Relaxed surfaces of SiOCH2 (P-62m)

Miller indices refer to the conventional cell with roughly a = 7.4 Å, c = 3.1 Å. A slab's termination, or an adsorbate's site, needn't be the most stable one. Unless it was free, the lattice is the bulk crystal's, which may come from another functional.

A (10-10) slab (6 C, 12 H, 6 O and 6 Si atoms), relaxed in r2SCAN+rVV10:
30
Lattice="3.1192 0 0 0 7.4543 0 0 0 26.9585" pbc="T T F"
H 1.56 4.621 6.883
H 1.56 6.178 7.697
C 1.56 5.096 7.872
Si 0 4.602 8.756
O 0 2.973 8.936
H 1.56 0.366 9.336
C 1.56 0.989 10.237
Si 0 1.993 10.256
O 0 5.261 10.259
H 1.56 0.279 11.071
O 0 2.967 11.58
Si 0 4.6 11.765
C 1.56 5.103 12.636
H 1.56 6.189 12.782
H 1.56 0.963 13.308
H 1.56 4.69 13.651
H 1.56 2.462 14.177
C 1.56 1.376 14.322
Si 0 0.872 15.193
O 0 6.694 15.378
H 1.56 4.006 15.887
O 0 1.534 16.699
C 1.56 4.716 16.721
Si 0 5.72 16.703
H 1.56 4.093 17.623
O 0 6.7 18.022
Si 0 0.875 18.203
C 1.56 1.369 19.087
H 1.56 2.451 19.261
H 1.56 0.894 20.075

A (21-30) slab (15 C, 30 H, 15 O and 15 Si atoms), relaxed in r2SCAN+rVV10 with the first 45 atoms held:
75
Lattice="3.1192 0 0 0 19.7223 0 0 0 29.8892" pbc="T T F"
C 1.56 18.537 11.293
Si 0 14.416 11.459
Si 0 19.488 11.622
H 1.56 10.467 11.74
H 1.56 17.62 11.892
C 1.56 14.606 12.447
O 0 2.852 12.691
H 1.56 5.509 12.694
C 1.56 10.528 12.834
H 1.56 15.584 12.942
O 0 8.164 13.131
H 1.56 11.602 13.05
O 0 0.254 13.191
H 1.56 13.882 13.269
Si 0 9.767 13.493
C 1.56 5.858 13.733
Si 0 1.737 13.899
Si 0 6.81 14.062
H 1.56 17.511 14.18
H 1.56 4.941 14.332
C 1.56 1.928 14.887
O 0 9.896 15.131
H 1.56 12.552 15.134
C 1.56 17.572 15.274
H 1.56 2.905 15.382
H 1.56 18.646 15.49
O 0 7.298 15.631
O 0 15.207 15.571
H 1.56 1.203 15.709
Si 0 16.81 15.933
C 1.56 12.902 16.173
Si 0 8.781 16.339
Si 0 13.853 16.502
H 1.56 4.832 16.62
H 1.56 11.985 16.772
C 1.56 8.971 17.327
O 0 16.939 17.571
H 1.56 19.596 17.574
C 1.56 4.893 17.714
H 1.56 9.949 17.822
H 1.56 5.967 17.93
O 0 2.529 18.011
H 1.56 8.247 18.149
O 0 14.341 18.071
Si 0 4.132 18.373
H 1.56 16.018 6.846
H 1.56 11.2 7.783
C 1.56 16.147 7.935
H 1.56 17.226 8.121
O 0 13.792 8.251
Si 0 15.394 8.611
C 1.56 11.49 8.84
Si 0 12.442 9.184
H 1.56 3.349 9.292
H 1.56 10.56 9.418
O 0 15.527 10.246
H 1.56 18.199 10.251
C 1.56 3.475 10.381
H 1.56 4.554 10.57
O 0 1.119 10.691
O 0 12.932 10.75
Si 0 2.719 11.055
C 1.56 0.225 18.612
Si 0 15.823 18.776
Si 0 1.175 18.941
H 1.56 19.037 19.222
C 1.56 16.001 19.772
O 0 4.26 20.011
H 1.56 16.966 20.29
O 0 1.662 20.51
H 1.56 15.229 20.551
Si 0 3.144 21.214
C 1.56 3.335 22.207
H 1.56 4.322 22.683
H 1.56 2.593 23.014

A (11-20) slab (9 C, 18 H, 9 O and 9 Si atoms), relaxed in r2SCAN+rVV10 with the first 23 atoms held:
45
Lattice="3.1192 0 0 0 12.9113 0 0 0 27.0485" pbc="T T F"
O 0 0 11.518
C 1.56 2.378 11.673
C 1.56 10.534 11.673
H 1.56 3.391 12.088
C 1.56 6.456 12.064
H 1.56 9.52 12.088
Si 0 1.506 12.176
Si 0 11.406 12.176
H 1.56 5.589 12.734
H 1.56 7.322 12.734
O 0 1.323 13.809
O 0 11.588 13.809
H 1.56 3.931 14.314
H 1.56 8.98 14.314
Si 0 0 14.784
O 0 6.456 15.245
C 1.56 4.078 15.4
C 1.56 8.833 15.4
C 1.56 0 15.791
H 1.56 3.064 15.815
H 1.56 9.847 15.815
Si 0 4.95 15.903
Si 0 7.961 15.903
H 1.56 3.996 6.838
H 1.56 8.915 6.838
O 0 6.456 7.789
C 1.56 4.083 7.931
C 1.56 8.828 7.931
H 1.56 3.061 8.325
H 1.56 9.851 8.325
Si 0 4.953 8.449
Si 0 7.959 8.449
O 0 5.134 10.079
O 0 7.777 10.079
H 1.56 2.511 10.586
H 1.56 10.4 10.586
Si 0 6.456 11.059
H 1.56 0.875 16.452
H 1.56 12.036 16.452
O 0 5.133 17.535
O 0 7.779 17.535
Si 0 6.456 18.507
C 1.56 6.456 19.518
H 1.56 5.575 20.171
H 1.56 7.336 20.171
